Relaxed point defects in Sc9Ca3O16 (Pm)

Each is one defect in a periodic cell, named by the atoms that it adds and removes. Nearby atoms may have rearranged, and its site needn't be the most stable one. Unless it was free, the lattice is the bulk crystal's, which may come from another functional.

One O vacancy (Ca9O47Sc27, net moment 1 μB), relaxed in r2SCAN:
83
Lattice="0 -9.339 0 -9.4155 0 -0.0374 -0.0059 0 -11.0354" pbc="T T T"
O -3.513 -9.336 -10.857
O -3.513 -6.229 -10.857
O -3.521 -3.113 -10.835
O -0.786 -6.224 -10.199
O -0.781 -3.113 -10.203
O -0.786 -0.002 -10.199
Sc -5.459 -9.331 -9.891
Sc -5.459 -6.234 -9.891
Sc -5.466 -3.113 -9.892
Sc -8.796 -7.782 -9.819
Sc -8.788 -4.671 -9.832
Sc -8.788 -1.555 -9.832
Ca -2.439 -7.782 -9.349
Ca -2.419 -4.67 -9.346
Ca -2.419 -1.556 -9.346
O -7.46 -9.338 -9.186
O -7.46 -6.227 -9.186
O -7.463 -3.113 -9.187
O -4.905 -7.782 -8.684
O -4.903 -4.671 -8.692
O -4.903 -1.555 -8.692
O -0.222 -7.782 -7.862
O -0.217 -4.667 -7.865
O -0.217 -1.559 -7.865
O -2.738 -6.214 -7.502
O -2.738 -0.012 -7.502
O -2.756 -3.113 -7.426
Ca -7.088 -7.782 -7.232
Ca -7.137 -4.671 -7.237
Ca -7.137 -1.555 -7.237
Sc -4.033 -4.691 -6.756
Sc -4.033 -1.535 -6.756
Sc -3.959 -7.782 -6.683
Sc -0.816 -6.225 -6.662
Sc -0.8 -3.113 -6.657
Sc -0.816 -0.001 -6.662
O -5.455 -9.333 -6.358
O -5.455 -6.232 -6.358
O -5.483 -3.113 -6.378
O -8.29 -9.336 -5.795
O -8.29 -6.229 -5.795
O -8.285 -3.113 -5.793
O -1.32 -7.782 -5.162
O -1.256 -4.66 -5.148
O -1.256 -1.566 -5.148
O -3.886 -4.586 -4.66
O -3.886 -1.64 -4.66
Sc -8.668 -7.782 -4.357
Sc -5.374 -6.2 -4.307
Sc -8.676 -4.667 -4.345
Sc -5.405 -3.113 -4.32
Sc -8.676 -1.559 -4.345
Sc -5.374 -0.026 -4.307
Sc -2.378 -6.192 -3.797
Sc -2.472 -3.113 -3.793
Sc -2.378 -0.034 -3.797
O -6.648 -7.782 -3.621
O -6.677 -4.666 -3.602
O -6.677 -1.559 -3.602
O -9.216 -9.333 -3.161
O -9.216 -6.232 -3.161
O -9.158 -3.113 -3.135
O -4.324 -6.217 -2.529
O -4.379 -3.113 -2.474
O -4.324 -0.009 -2.529
O -1.976 -7.782 -2.109
O -1.978 -4.639 -2.108
O -1.978 -1.587 -2.108
Ca -7.073 -9.338 -1.706
Ca -7.073 -6.227 -1.706
Ca -7.061 -3.113 -1.707
Sc -3.931 -7.782 -1.256
Sc -0.715 -6.227 -1.271
Sc -0.7 -3.113 -1.279
Sc -0.715 0.001 -1.271
Sc -3.939 -4.67 -1.222
Sc -3.939 -1.556 -1.222
O -8.69 -7.782 -0.87
O -8.683 -4.679 -0.87
O -8.683 -1.547 -0.87
O -5.843 -7.782 -0.353
O -5.85 -4.675 -0.338
O -5.85 -1.551 -0.338
